Relaxed structures from a DFT study of interstitial B at the coincidence interface of RuAl(110) with N-terminated TiN(111)

They can include metastable forms and reference structures, such as a clean host or a free molecule. Learned potentials proposed many of the starting structures, and made any amorphous part.

A slab (Al78BN84Ru78Ti63), relaxed in r2SCAN with the first 68 atoms held:
304
Lattice="-2.9827 8.4365 0 -17.8964 -4.2182 0 0 0 32.23" pbc="T T F"
Ti -1.321 0.802 12.336
Ti -6.276 -0.769 12.412
Ti -9.238 -0.168 12.442
Ti -15.205 1.019 12.412
Ti -4.257 1.421 12.355
Ti -18.213 1.636 12.414
Ti -8.235 4.855 12.425
Ti -11.225 5.445 12.398
Ti -3.301 6.458 12.401
Ti -11.24 -2.417 12.469
Ti -17.233 -1.185 12.519
Ti -12.188 0.432 12.473
Ti -7.21 2.055 12.483
Ti -10.185 2.658 12.524
Ti -13.209 3.204 12.53
Ti -16.2 3.789 12.487
Ti -5.223 4.242 12.515
Ti -19.212 4.401 12.464
Ti -6.272 7.06 12.455
Ti -14.247 -1.791 12.582
Ti -2.273 3.633 12.556
N -3.921 3.05 13.396
N -17.866 3.3 13.392
N -6.909 3.782 13.394
N -1.998 5.39 13.387
N -2.969 8.17 13.4
N -2.942 0.342 13.499
N -0.981 2.365 13.473
N -14.887 2.618 13.476
N -9.933 4.431 13.505
N -4.916 5.973 13.455
N -12.853 -2.908 13.636
N -15.898 -2.361 13.563
N -10.828 -0.698 13.597
N -16.986 0.495 13.564
N -5.899 0.877 13.577
N -8.864 1.602 13.601
N -11.845 2.06 13.577
N -12.892 4.904 13.593
N -7.933 -1.406 13.687
N -13.88 -0.031 13.684
N -7.905 6.545 13.69
Ru -12.301 -0.96 15.003
Ru -15.267 -0.964 15.062
Ru -9.402 -0.799 15.101
Ru -6.415 -0.804 15.058
Al -1.974 1.276 15.077
Ru -9.4 3.31 15.141
Ru -12.399 3.364 15.148
Al -10.833 5.459 15.139
Al -16.813 -3.007 15.232
Ru -18.279 -0.886 15.155
Al -13.861 1.266 15.199
Al -10.934 1.277 15.225
Ru -6.46 3.392 15.242
Ru -6.472 7.604 15.171
Al -13.825 -3.034 15.338
Al -16.813 1.253 15.299
Al -7.927 1.266 15.298
Al -4.974 1.277 15.258
Ru -18.278 3.332 15.291
Ru -3.528 3.348 15.3
Ru -15.349 3.351 15.258
Al -13.794 5.417 15.286
Al -1.943 5.439 15.27
Al -7.901 5.463 15.307
Al -4.966 5.511 15.307
Ru -3.383 7.598 15.253
B -14.189 -1.749 6.195
N -13.09 -2.723 6.484
N -15.582 -2.22 6.463
N -7.924 -1.297 6.534
N -13.911 -0.324 6.508
N -2.94 0.316 6.492
N -5.938 0.915 6.517
N -8.914 1.52 6.543
N -11.93 2.086 6.543
N -0.9 2.51 6.496
N -14.859 2.722 6.527
N -3.931 3.12 6.508
N -6.929 3.728 6.52
N -9.941 4.312 6.544
N -12.938 4.925 6.531
N -1.945 5.329 6.502
N -4.927 5.95 6.502
N -7.928 6.536 6.514
N -2.902 8.186 6.481
N -10.888 -0.69 6.597
N -16.85 0.505 6.57
N -17.843 3.323 6.579
Ti -17.44 -2.784 7.183
Ti -2.597 2.01 7.247
Ti -14.577 4.443 7.242
Ti -4.588 7.653 7.235
Ti -9.533 -1.813 7.326
Ti -4.606 -0.197 7.257
Ti -18.55 0.002 7.298
Ti -7.576 0.407 7.303
Ti -10.529 1.033 7.34
Ti -13.551 1.566 7.274
Ti -16.524 2.206 7.325
Ti -5.594 2.618 7.272
Ti -19.537 2.791 7.278
Ti -8.577 3.228 7.297
Ti -11.591 3.805 7.307
Ti -3.622 4.82 7.269
Ti -6.588 5.429 7.266
Ti -9.573 6.018 7.282
Ti -12.379 -1.166 7.545
Ti -15.65 -0.509 7.526
Ti -17.54 4.862 7.57
N -11.258 -2.393 8.813
N -17.163 -1.197 8.79
N -6.271 -0.772 8.801
N -9.249 -0.167 8.835
N -12.248 0.427 8.837
N -1.279 0.832 8.764
N -15.195 1.021 8.813
N -4.273 1.432 8.784
N -18.185 1.618 8.827
N -7.258 2.036 8.817
N -10.257 2.626 8.828
N -13.229 3.222 8.794
N -2.254 3.643 8.772
N -16.189 3.846 8.797
N -5.265 4.249 8.779
N -19.178 4.46 8.781
N -8.263 4.842 8.799
N -11.261 5.445 8.808
N -3.257 6.458 8.771
N -6.262 7.055 8.781
N -14.21 -1.8 8.962
Ti -2.952 0.287 9.87
Ti -5.95 0.899 9.935
Ti -0.951 2.505 9.908
Ti -3.947 3.1 9.935
Ti -6.921 3.718 9.946
Ti -9.915 4.327 9.949
Ti -1.95 5.309 9.932
Ti -4.971 5.925 9.926
Ti -7.961 6.53 9.939
Ti -2.913 8.126 9.873
Ti -15.844 -2.307 10.034
Ti -7.934 -1.31 9.966
Ti -10.847 -0.708 10.032
Ti -13.848 -0.14 10.04
Ti -16.868 0.504 10
Ti -8.906 1.509 10
Ti -11.904 2.107 9.982
Ti -14.899 2.704 9.96
Ti -17.851 3.26 9.996
Ti -12.919 4.932 9.957
Ti -12.888 -2.899 10.057
N -17.527 -2.858 11.134
N -2.613 1.968 11.112
N -19.536 2.784 11.128
N -3.613 4.773 11.126
N -6.592 5.404 11.141
N -4.626 7.589 11.103
N -9.567 -1.849 11.21
N -4.611 -0.252 11.154
N -18.531 -0.073 11.176
N -7.582 0.372 11.207
N -10.565 0.988 11.227
N -13.545 1.552 11.214
N -16.528 2.159 11.194
N -5.599 2.584 11.151
N -8.591 3.199 11.181
N -11.57 3.769 11.191
N -14.525 4.356 11.218
N -17.511 4.982 11.219
N -9.571 6 11.16
N -12.555 -1.252 11.269
N -15.544 -0.671 11.252
Ru -12.37 1.202 17.229
Ru -0.471 1.228 17.234
Ru -3.415 1.26 17.249
Ru -9.419 5.466 17.227
Ru -15.367 -2.993 17.287
Al -16.829 -0.888 17.311
Al -13.864 -0.892 17.308
Al -10.89 -0.876 17.329
Al -7.873 -0.869 17.346
Al -4.925 -0.863 17.341
Ru -18.328 1.231 17.277
Ru -15.32 1.201 17.252
Ru -9.407 1.204 17.279
Ru -6.418 1.231 17.291
Al -13.822 3.342 17.314
Al -10.877 3.335 17.274
Al -7.937 3.339 17.343
Al -1.892 3.351 17.333
Ru -3.437 5.447 17.284
Ru -15.323 5.469 17.3
Ru -12.341 5.483 17.254
Ru -6.437 5.461 17.318
Al -4.967 7.564 17.326
Al -19.858 3.337 17.375
Al -16.819 3.339 17.385
Al -4.948 3.352 17.415
Al -16.867 -2.989 19.391
Al -13.862 -2.99 19.412
Ru -18.332 -0.877 19.415
Ru -15.354 -0.881 19.404
Ru -12.373 -0.878 19.414
Ru -9.391 -0.878 19.427
Ru -6.407 -0.872 19.426
Al -16.835 1.235 19.396
Al -13.853 1.231 19.395
Al -10.891 1.229 19.4
Al -7.911 1.231 19.417
Al -4.907 1.24 19.405
Al -1.936 1.236 19.389
Ru -18.34 3.346 19.435
Ru -15.335 3.342 19.418
Ru -12.359 3.338 19.387
Ru -9.407 3.339 19.404
Ru -6.431 3.336 19.446
Ru -3.414 3.341 19.437
Al -13.84 5.448 19.413
Al -4.924 5.447 19.418
Al -10.877 5.453 19.404
Al -7.927 5.45 19.407
Al -1.934 5.455 19.41
Ru -6.414 7.565 19.427
Ru -3.444 7.564 19.427
Ru -15.36 -2.988 21.525
Al -16.843 -0.878 21.523
Al -13.866 -0.881 21.521
Al -10.883 -0.88 21.526
Al -7.901 -0.876 21.53
Al -4.919 -0.873 21.534
Ru -18.333 1.232 21.525
Ru -15.351 1.231 21.522
Ru -12.373 1.228 21.525
Ru -9.397 1.23 21.531
Ru -6.41 1.233 21.534
Ru -3.423 1.237 21.53
Ru -0.445 1.233 21.526
Al -19.836 3.339 21.524
Al -16.839 3.34 21.519
Al -13.85 3.338 21.514
Al -10.887 3.34 21.518
Al -7.918 3.341 21.531
Al -4.919 3.342 21.528
Al -1.928 3.345 21.53
Ru -15.351 5.449 21.528
Ru -12.369 5.449 21.531
Ru -6.417 5.45 21.532
Ru -9.395 5.452 21.534
Ru -3.429 5.45 21.532
Al -4.923 7.56 21.534
Al -16.848 -2.987 23.63
Al -13.865 -2.987 23.628
Ru -18.337 -0.878 23.621
Ru -15.355 -0.88 23.619
Ru -12.375 -0.88 23.621
Ru -9.393 -0.877 23.625
Ru -6.41 -0.875 23.628
Al -16.844 1.231 23.628
Al -13.863 1.23 23.63
Al -10.886 1.23 23.635
Al -7.904 1.232 23.635
Al -4.917 1.233 23.636
Al -1.933 1.233 23.636
Ru -18.337 3.34 23.617
Ru -15.352 3.34 23.615
Ru -12.373 3.34 23.619
Ru -9.397 3.34 23.624
Ru -6.413 3.341 23.624
Ru -3.426 3.342 23.623
Al -13.863 5.449 23.634
Al -1.932 5.45 23.629
Al -10.883 5.45 23.64
Al -7.904 5.451 23.64
Al -4.921 5.451 23.634
Ru -6.41 7.562 23.627
Ru -3.425 7.559 23.623
Ru -15.357 -2.988 25.723
Al -16.845 -0.876 25.706
Al -13.867 -0.877 25.706
Al -10.886 -0.879 25.71
Al -7.902 -0.877 25.712
Al -4.918 -0.88 25.713
Ru -18.336 1.234 25.722
Ru -15.355 1.235 25.724
Ru -12.376 1.231 25.728
Ru -9.394 1.23 25.73
Ru -6.408 1.232 25.728
Ru -3.426 1.232 25.729
Ru -0.441 1.231 25.727
Al -19.829 3.34 25.706
Al -16.846 3.341 25.702
Al -13.865 3.342 25.705
Al -10.887 3.34 25.71
Al -7.903 3.339 25.71
Al -4.917 3.341 25.709
Al -1.932 3.341 25.707
Ru -15.36 5.449 25.724
Ru -9.395 5.448 25.733
Ru -6.409 5.446 25.73
Ru -3.424 5.449 25.724
Ru -12.376 5.451 25.731
Al -4.916 7.557 25.71

A slab (Al78BN84Ru78Ti63), relaxed in r2SCAN with the first 68 atoms held:
304
Lattice="-2.9827 8.4365 0 -17.8964 -4.2182 0 0 0 32.23" pbc="T T F"
Ti -1.321 0.802 12.336
Ti -6.276 -0.769 12.412
Ti -9.238 -0.168 12.442
Ti -15.205 1.019 12.412
Ti -4.257 1.421 12.355
Ti -18.213 1.636 12.414
Ti -8.235 4.855 12.425
Ti -11.225 5.445 12.398
Ti -3.301 6.458 12.401
Ti -11.24 -2.417 12.469
Ti -17.233 -1.185 12.519
Ti -12.188 0.432 12.473
Ti -7.21 2.055 12.483
Ti -10.185 2.658 12.524
Ti -13.209 3.204 12.53
Ti -16.2 3.789 12.487
Ti -5.223 4.242 12.515
Ti -19.212 4.401 12.464
Ti -6.272 7.06 12.455
Ti -14.247 -1.791 12.582
Ti -2.273 3.633 12.556
N -3.921 3.05 13.396
N -17.866 3.3 13.392
N -6.909 3.782 13.394
N -1.998 5.39 13.387
N -2.969 8.17 13.4
N -2.942 0.342 13.499
N -0.981 2.365 13.473
N -14.887 2.618 13.476
N -9.933 4.431 13.505
N -4.916 5.973 13.455
N -12.853 -2.908 13.636
N -15.898 -2.361 13.563
N -10.828 -0.698 13.597
N -16.986 0.495 13.564
N -5.899 0.877 13.577
N -8.864 1.602 13.601
N -11.845 2.06 13.577
N -12.892 4.904 13.593
N -7.933 -1.406 13.687
N -13.88 -0.031 13.684
N -7.905 6.545 13.69
Ru -12.301 -0.96 15.003
Ru -15.267 -0.964 15.062
Ru -9.402 -0.799 15.101
Ru -6.415 -0.804 15.058
Al -1.974 1.276 15.077
Ru -9.4 3.31 15.141
Ru -12.399 3.364 15.148
Al -10.833 5.459 15.139
Al -16.813 -3.007 15.232
Ru -18.279 -0.886 15.155
Al -13.861 1.266 15.199
Al -10.934 1.277 15.225
Ru -6.46 3.392 15.242
Ru -6.472 7.604 15.171
Al -13.825 -3.034 15.338
Al -16.813 1.253 15.299
Al -7.927 1.266 15.298
Al -4.974 1.277 15.258
Ru -18.278 3.332 15.291
Ru -3.528 3.348 15.3
Ru -15.349 3.351 15.258
Al -13.794 5.417 15.286
Al -1.943 5.439 15.27
Al -7.901 5.463 15.307
Al -4.966 5.511 15.307
Ru -3.383 7.598 15.253
B -5.27 4.276 6.159
N -4.167 3.302 6.44
N -6.663 3.804 6.444
N -15.892 -2.308 6.543
N -7.94 -1.303 6.529
N -2.955 0.315 6.471
N -16.857 0.511 6.531
N -8.898 1.546 6.526
N -1.007 2.522 6.489
N -17.848 3.333 6.527
N -9.881 4.305 6.524
N -4.99 5.703 6.457
N -7.941 6.527 6.549
N -2.988 8.123 6.488
N -12.888 -2.9 6.555
N -10.903 -0.681 6.554
N -13.883 -0.094 6.555
N -5.955 0.907 6.562
N -11.892 2.113 6.555
N -14.871 2.718 6.554
N -12.89 4.917 6.555
N -1.937 5.339 6.551
Ti -2.658 2.041 7.178
Ti -8.532 3.23 7.214
Ti -4.621 7.593 7.198
Ti -14.538 -3.401 7.308
Ti -17.554 -2.815 7.264
Ti -9.601 -1.817 7.307
Ti -12.553 -1.201 7.319
Ti -15.532 -0.608 7.304
Ti -4.618 -0.2 7.287
Ti -18.48 -0.002 7.298
Ti -7.633 0.373 7.324
Ti -10.567 1.014 7.321
Ti -13.549 1.602 7.321
Ti -16.52 2.215 7.298
Ti -19.485 2.847 7.274
Ti -11.566 3.805 7.312
Ti -14.55 4.418 7.32
Ti -9.629 6.022 7.307
Ti -5.643 2.453 7.53
Ti -3.442 4.864 7.49
Ti -6.732 5.513 7.493
N -1.324 0.818 8.73
N -11.228 -2.387 8.84
N -14.214 -1.792 8.839
N -17.217 -1.182 8.797
N -6.283 -0.78 8.815
N -9.241 -0.163 8.817
N -12.223 0.423 8.845
N -15.201 1.016 8.838
N -4.286 1.436 8.753
N -18.18 1.627 8.815
N -7.258 2.05 8.798
N -10.224 2.636 8.824
N -13.205 3.232 8.844
N -2.313 3.639 8.752
N -16.194 3.84 8.831
N -19.201 4.434 8.789
N -8.237 4.833 8.78
N -11.221 5.441 8.812
N -3.304 6.455 8.767
N -6.274 7.057 8.758
N -5.281 4.237 8.907
Ti -2.979 0.285 9.881
Ti -16.83 0.487 9.946
Ti -0.99 2.503 9.901
Ti -17.83 3.296 9.941
Ti -9.895 4.324 9.941
Ti -2.938 8.115 9.874
Ti -12.878 -2.906 9.996
Ti -15.868 -2.313 9.98
Ti -7.941 -1.317 9.973
Ti -10.869 -0.714 9.989
Ti -13.841 -0.13 9.982
Ti -5.966 0.86 9.994
Ti -8.899 1.516 9.987
Ti -11.888 2.106 9.986
Ti -14.863 2.702 9.973
Ti -3.961 3.112 9.984
Ti -6.911 3.718 10.006
Ti -12.893 4.929 9.976
Ti -1.911 5.316 9.975
Ti -4.967 5.907 9.981
Ti -7.983 6.546 9.984
N -17.526 -2.855 11.12
N -2.613 1.969 11.119
N -19.528 2.794 11.124
N -3.608 4.776 11.15
N -4.626 7.593 11.11
N -9.575 -1.84 11.204
N -12.557 -1.254 11.244
N -15.541 -0.678 11.226
N -4.615 -0.256 11.174
N -18.524 -0.07 11.172
N -7.597 0.367 11.217
N -10.564 0.978 11.22
N -13.543 1.546 11.205
N -16.535 2.159 11.171
N -5.605 2.573 11.18
N -8.593 3.192 11.192
N -11.564 3.767 11.197
N -14.529 4.358 11.214
N -17.512 4.994 11.188
N -6.598 5.408 11.167
N -9.581 5.995 11.175
Ru -12.371 1.199 17.228
Ru -0.472 1.224 17.234
Ru -9.419 5.462 17.227
Ru -15.367 -2.995 17.287
Al -16.831 -0.891 17.311
Al -13.864 -0.895 17.31
Al -10.891 -0.88 17.329
Al -7.873 -0.874 17.345
Al -4.926 -0.867 17.341
Ru -18.329 1.226 17.277
Ru -15.321 1.197 17.251
Ru -9.407 1.198 17.278
Ru -6.419 1.228 17.291
Ru -3.416 1.255 17.25
Al -13.823 3.338 17.314
Al -10.877 3.331 17.274
Al -7.937 3.335 17.343
Al -1.894 3.346 17.334
Ru -3.437 5.445 17.285
Ru -15.324 5.466 17.301
Ru -12.342 5.479 17.255
Ru -6.437 5.456 17.318
Al -4.968 7.559 17.327
Al -19.858 3.333 17.374
Al -16.82 3.335 17.385
Al -4.946 3.348 17.416
Al -16.868 -2.996 19.392
Al -13.863 -2.997 19.412
Ru -18.333 -0.884 19.416
Ru -15.356 -0.888 19.404
Ru -12.374 -0.885 19.414
Ru -9.392 -0.885 19.427
Ru -6.408 -0.879 19.426
Al -16.836 1.228 19.396
Al -13.854 1.224 19.395
Al -10.892 1.221 19.399
Al -7.912 1.224 19.416
Al -4.908 1.233 19.405
Al -1.936 1.229 19.39
Ru -18.341 3.339 19.435
Ru -15.336 3.335 19.418
Ru -12.36 3.331 19.387
Ru -9.409 3.331 19.404
Ru -6.432 3.329 19.446
Ru -3.415 3.334 19.438
Al -13.841 5.441 19.413
Al -10.878 5.446 19.405
Al -7.927 5.443 19.407
Al -4.925 5.44 19.418
Al -1.935 5.448 19.411
Ru -6.415 7.557 19.427
Ru -3.445 7.557 19.427
Ru -15.361 -2.998 21.526
Al -16.845 -0.888 21.523
Al -13.868 -0.891 21.522
Al -10.884 -0.89 21.526
Al -7.902 -0.886 21.53
Al -4.92 -0.884 21.535
Ru -18.334 1.222 21.525
Ru -15.352 1.22 21.522
Ru -12.374 1.218 21.525
Ru -9.398 1.219 21.53
Ru -6.412 1.223 21.534
Ru -3.424 1.226 21.531
Ru -0.447 1.223 21.526
Al -19.837 3.329 21.525
Al -16.841 3.33 21.519
Al -13.852 3.328 21.514
Al -10.888 3.33 21.518
Al -7.919 3.33 21.531
Al -4.92 3.332 21.529
Al -1.929 3.335 21.531
Ru -15.352 5.439 21.529
Ru -12.37 5.439 21.531
Ru -9.396 5.442 21.534
Ru -6.419 5.439 21.532
Ru -3.43 5.44 21.532
Al -4.924 7.55 21.534
Al -16.85 -2.999 23.631
Al -13.866 -3 23.628
Ru -18.338 -0.89 23.622
Ru -15.357 -0.892 23.619
Ru -12.376 -0.893 23.621
Ru -9.394 -0.89 23.625
Ru -6.412 -0.888 23.628
Al -16.845 1.218 23.629
Al -13.864 1.217 23.63
Al -10.887 1.217 23.635
Al -7.906 1.219 23.635
Al -4.919 1.22 23.636
Al -1.934 1.22 23.636
Ru -18.338 3.327 23.617
Ru -15.353 3.327 23.615
Ru -12.375 3.327 23.619
Ru -9.399 3.327 23.625
Ru -6.414 3.328 23.624
Ru -3.428 3.33 23.624
Al -13.865 5.436 23.634
Al -10.884 5.437 23.64
Al -7.905 5.438 23.64
Al -4.922 5.438 23.634
Al -1.933 5.437 23.629
Ru -6.411 7.549 23.627
Ru -3.426 7.546 23.623
Ru -15.358 -3.002 25.723
Al -16.847 -0.889 25.707
Al -13.868 -0.891 25.706
Al -10.887 -0.892 25.71
Al -7.903 -0.891 25.713
Al -4.919 -0.894 25.713
Ru -18.337 1.22 25.723
Ru -15.356 1.222 25.724
Ru -12.377 1.217 25.728
Ru -9.396 1.216 25.73
Ru -6.41 1.218 25.728
Ru -3.427 1.218 25.729
Ru -0.443 1.218 25.727
Al -19.83 3.326 25.706
Al -16.848 3.328 25.703
Al -13.866 3.329 25.705
Al -10.888 3.326 25.71
Al -7.905 3.326 25.711
Al -4.919 3.327 25.709
Al -1.933 3.328 25.708
Ru -15.361 5.435 25.724
Ru -12.378 5.437 25.73
Ru -9.396 5.434 25.734
Ru -6.41 5.432 25.73
Ru -3.426 5.435 25.724
Al -4.918 7.544 25.711

A slab (Al78BN84Ru78Ti63), relaxed in r2SCAN with the first 68 atoms held:
304
Lattice="-2.9827 8.4365 0 -17.8964 -4.2182 0 0 0 32.23" pbc="T T F"
Ti -1.321 0.802 12.336
Ti -6.276 -0.769 12.412
Ti -9.238 -0.168 12.442
Ti -15.205 1.019 12.412
Ti -4.257 1.421 12.355
Ti -18.213 1.636 12.414
Ti -8.235 4.855 12.425
Ti -11.225 5.445 12.398
Ti -3.301 6.458 12.401
Ti -11.24 -2.417 12.469
Ti -17.233 -1.185 12.519
Ti -12.188 0.432 12.473
Ti -7.21 2.055 12.483
Ti -10.185 2.658 12.524
Ti -13.209 3.204 12.53
Ti -16.2 3.789 12.487
Ti -5.223 4.242 12.515
Ti -19.212 4.401 12.464
Ti -6.272 7.06 12.455
Ti -14.247 -1.791 12.582
Ti -2.273 3.633 12.556
N -3.921 3.05 13.396
N -17.866 3.3 13.392
N -6.909 3.782 13.394
N -1.998 5.39 13.387
N -2.969 8.17 13.4
N -2.942 0.342 13.499
N -0.981 2.365 13.473
N -14.887 2.618 13.476
N -9.933 4.431 13.505
N -4.916 5.973 13.455
N -12.853 -2.908 13.636
N -15.898 -2.361 13.563
N -10.828 -0.698 13.597
N -16.986 0.495 13.564
N -5.899 0.877 13.577
N -8.864 1.602 13.601
N -11.845 2.06 13.577
N -12.892 4.904 13.593
N -7.933 -1.406 13.687
N -13.88 -0.031 13.684
N -7.905 6.545 13.69
Ru -12.301 -0.96 15.003
Ru -15.267 -0.964 15.062
Ru -9.402 -0.799 15.101
Ru -6.415 -0.804 15.058
Al -1.974 1.276 15.077
Ru -9.4 3.31 15.141
Ru -12.399 3.364 15.148
Al -10.833 5.459 15.139
Al -16.813 -3.007 15.232
Ru -18.279 -0.886 15.155
Al -13.861 1.266 15.199
Al -10.934 1.277 15.225
Ru -6.46 3.392 15.242
Ru -6.472 7.604 15.171
Al -13.825 -3.034 15.338
Al -16.813 1.253 15.299
Al -7.927 1.266 15.298
Al -4.974 1.277 15.258
Ru -18.278 3.332 15.291
Ru -3.528 3.348 15.3
Ru -15.349 3.351 15.258
Al -13.794 5.417 15.286
Al -1.943 5.439 15.27
Al -7.901 5.463 15.307
Al -4.966 5.511 15.307
Ru -3.383 7.598 15.253
B -19.155 4.491 6.169
N -20.553 4.014 6.432
N -15.898 -2.523 6.484
N -7.926 -1.298 6.537
N -13.913 -0.117 6.539
N -2.906 0.297 6.487
N -16.849 0.52 6.508
N -5.933 0.906 6.518
N -8.919 1.517 6.547
N -0.954 2.521 6.543
N -14.916 2.718 6.529
N -3.947 3.122 6.501
N -18.058 3.514 6.457
N -6.927 3.737 6.518
N -9.918 4.321 6.537
N -4.904 5.972 6.484
N -7.921 6.536 6.51
N -12.871 -2.898 6.595
N -10.898 -0.689 6.551
N -11.922 2.102 6.566
N -12.892 4.925 6.55
N -1.949 5.325 6.553
Ti -16.57 2.248 7.204
Ti -4.526 7.66 7.154
Ti -9.564 -1.806 7.31
Ti -12.517 -1.174 7.336
Ti -15.538 -0.631 7.262
Ti -4.602 -0.204 7.255
Ti -18.515 0.003 7.31
Ti -7.59 0.402 7.298
Ti -10.561 1.014 7.325
Ti -13.572 1.597 7.315
Ti -2.649 2.013 7.277
Ti -5.617 2.61 7.273
Ti -8.581 3.22 7.296
Ti -11.562 3.806 7.313
Ti -14.506 4.413 7.338
Ti -3.641 4.799 7.295
Ti -6.587 5.437 7.262
Ti -9.579 6.022 7.283
Ti -14.369 -3.364 7.542
Ti -17.64 -2.707 7.489
Ti -19.537 2.651 7.508
N -11.231 -2.386 8.847
N -14.228 -1.78 8.826
N -17.191 -1.179 8.786
N -6.263 -0.772 8.799
N -9.252 -0.169 8.83
N -12.242 0.412 8.837
N -1.267 0.821 8.756
N -15.222 1.007 8.789
N -4.263 1.429 8.772
N -18.188 1.638 8.772
N -7.253 2.038 8.814
N -10.246 2.633 8.837
N -13.236 3.232 8.828
N -2.285 3.639 8.801
N -16.22 3.834 8.8
N -5.26 4.255 8.769
N -8.253 4.845 8.801
N -11.239 5.443 8.823
N -3.268 6.467 8.763
N -6.254 7.055 8.768
N -19.181 4.441 8.922
Ti -2.955 0.28 9.875
Ti -16.847 0.491 9.938
Ti -5.957 0.895 9.936
Ti -14.895 2.697 9.947
Ti -3.955 3.099 9.939
Ti -6.922 3.722 9.949
Ti -9.911 4.325 9.944
Ti -4.966 5.934 9.918
Ti -7.953 6.532 9.936
Ti -2.916 8.12 9.936
Ti -12.851 -2.897 10.043
Ti -15.864 -2.326 10.034
Ti -7.931 -1.312 9.966
Ti -10.862 -0.715 9.988
Ti -13.85 -0.142 9.983
Ti -8.91 1.512 9.995
Ti -11.904 2.102 9.994
Ti -1.004 2.524 9.97
Ti -17.851 3.3 9.99
Ti -12.895 4.932 9.976
Ti -1.958 5.279 9.99
N -2.624 1.968 11.127
N -19.53 2.776 11.145
N -3.62 4.77 11.138
N -6.593 5.405 11.141
N -4.632 7.586 11.111
N -17.526 -2.847 11.151
N -9.573 -1.839 11.205
N -15.538 -0.669 11.233
N -4.613 -0.254 11.153
N -18.529 -0.066 11.183
N -7.583 0.372 11.205
N -10.568 0.98 11.219
N -13.552 1.548 11.2
N -16.53 2.156 11.174
N -5.604 2.582 11.153
N -8.588 3.196 11.182
N -11.567 3.765 11.197
N -14.526 4.351 11.216
N -17.505 4.996 11.211
N -9.567 6.002 11.161
N -12.556 -1.246 11.259
Ru -12.37 1.205 17.229
Ru -0.47 1.23 17.234
Ru -3.414 1.262 17.249
Ru -9.418 5.469 17.227
Ru -15.366 -2.989 17.287
Al -16.829 -0.885 17.312
Al -13.864 -0.889 17.31
Al -10.889 -0.873 17.33
Al -7.873 -0.867 17.347
Al -4.924 -0.86 17.341
Ru -18.328 1.234 17.279
Ru -15.32 1.204 17.252
Ru -9.406 1.206 17.279
Ru -6.417 1.234 17.292
Al -13.822 3.344 17.315
Al -10.876 3.338 17.274
Al -7.936 3.342 17.343
Al -1.891 3.353 17.334
Ru -3.436 5.45 17.285
Ru -15.322 5.473 17.3
Ru -12.341 5.486 17.255
Ru -6.436 5.463 17.318
Al -4.967 7.566 17.327
Al -19.857 3.339 17.375
Al -16.819 3.343 17.386
Al -4.946 3.354 17.415
Al -16.866 -2.984 19.392
Al -13.86 -2.985 19.412
Ru -18.331 -0.872 19.417
Ru -15.353 -0.875 19.406
Ru -12.372 -0.873 19.415
Ru -9.39 -0.873 19.428
Ru -6.405 -0.867 19.427
Al -16.833 1.24 19.397
Al -13.852 1.236 19.396
Al -10.89 1.234 19.4
Al -7.91 1.236 19.418
Al -4.906 1.245 19.405
Al -1.934 1.241 19.39
Ru -15.334 3.347 19.419
Ru -12.358 3.343 19.388
Ru -9.406 3.344 19.405
Ru -6.43 3.341 19.447
Ru -3.413 3.346 19.438
Ru -18.339 3.351 19.436
Al -13.839 5.453 19.413
Al -10.876 5.458 19.405
Al -7.925 5.455 19.408
Al -4.923 5.452 19.418
Al -1.933 5.46 19.411
Ru -6.413 7.57 19.428
Ru -3.443 7.569 19.427
Ru -15.358 -2.981 21.526
Al -16.841 -0.87 21.524
Al -13.865 -0.873 21.523
Al -10.881 -0.872 21.528
Al -7.899 -0.868 21.532
Al -4.917 -0.866 21.536
Ru -18.331 1.24 21.526
Ru -15.349 1.238 21.524
Ru -12.371 1.236 21.527
Ru -9.396 1.237 21.532
Ru -6.408 1.24 21.535
Ru -3.421 1.244 21.532
Ru -0.444 1.241 21.527
Al -19.834 3.347 21.526
Al -16.838 3.348 21.52
Al -13.849 3.346 21.514
Al -10.885 3.348 21.519
Al -7.917 3.348 21.532
Al -4.917 3.35 21.53
Al -1.926 3.352 21.532
Ru -15.349 5.457 21.529
Ru -12.367 5.457 21.532
Ru -9.393 5.46 21.535
Ru -6.416 5.457 21.533
Ru -3.427 5.458 21.533
Al -4.921 7.567 21.535
Al -16.846 -2.978 23.632
Al -13.863 -2.978 23.629
Ru -18.335 -0.868 23.623
Ru -15.353 -0.87 23.62
Ru -12.373 -0.871 23.622
Ru -9.391 -0.868 23.627
Ru -6.408 -0.866 23.629
Al -16.842 1.24 23.63
Al -13.861 1.239 23.632
Al -10.884 1.239 23.637
Al -7.902 1.241 23.637
Al -4.915 1.242 23.637
Al -1.931 1.242 23.637
Ru -18.334 3.349 23.619
Ru -15.35 3.349 23.617
Ru -12.371 3.349 23.62
Ru -9.395 3.349 23.626
Ru -6.411 3.35 23.626
Ru -3.424 3.351 23.625
Al -13.861 5.458 23.635
Al -10.881 5.459 23.641
Al -7.902 5.46 23.641
Al -4.919 5.46 23.635
Al -1.93 5.459 23.63
Ru -6.408 7.571 23.628
Ru -3.423 7.568 23.624
Ru -15.354 -2.977 25.724
Al -16.843 -0.866 25.708
Al -13.865 -0.867 25.708
Al -10.884 -0.868 25.711
Al -7.9 -0.867 25.714
Al -4.916 -0.87 25.714
Ru -18.334 1.244 25.724
Ru -15.353 1.246 25.725
Ru -12.374 1.241 25.73
Ru -9.392 1.24 25.732
Ru -6.406 1.242 25.729
Ru -3.423 1.242 25.73
Ru -0.439 1.242 25.729
Al -19.827 3.35 25.707
Al -7.901 3.35 25.712
Al -16.844 3.352 25.704
Al -13.863 3.353 25.706
Al -10.885 3.35 25.711
Al -4.915 3.351 25.711
Al -1.929 3.352 25.709
Ru -15.357 5.46 25.725
Ru -12.374 5.462 25.732
Ru -9.392 5.458 25.735
Ru -6.406 5.456 25.731
Ru -3.422 5.459 25.726
Al -4.914 7.567 25.712
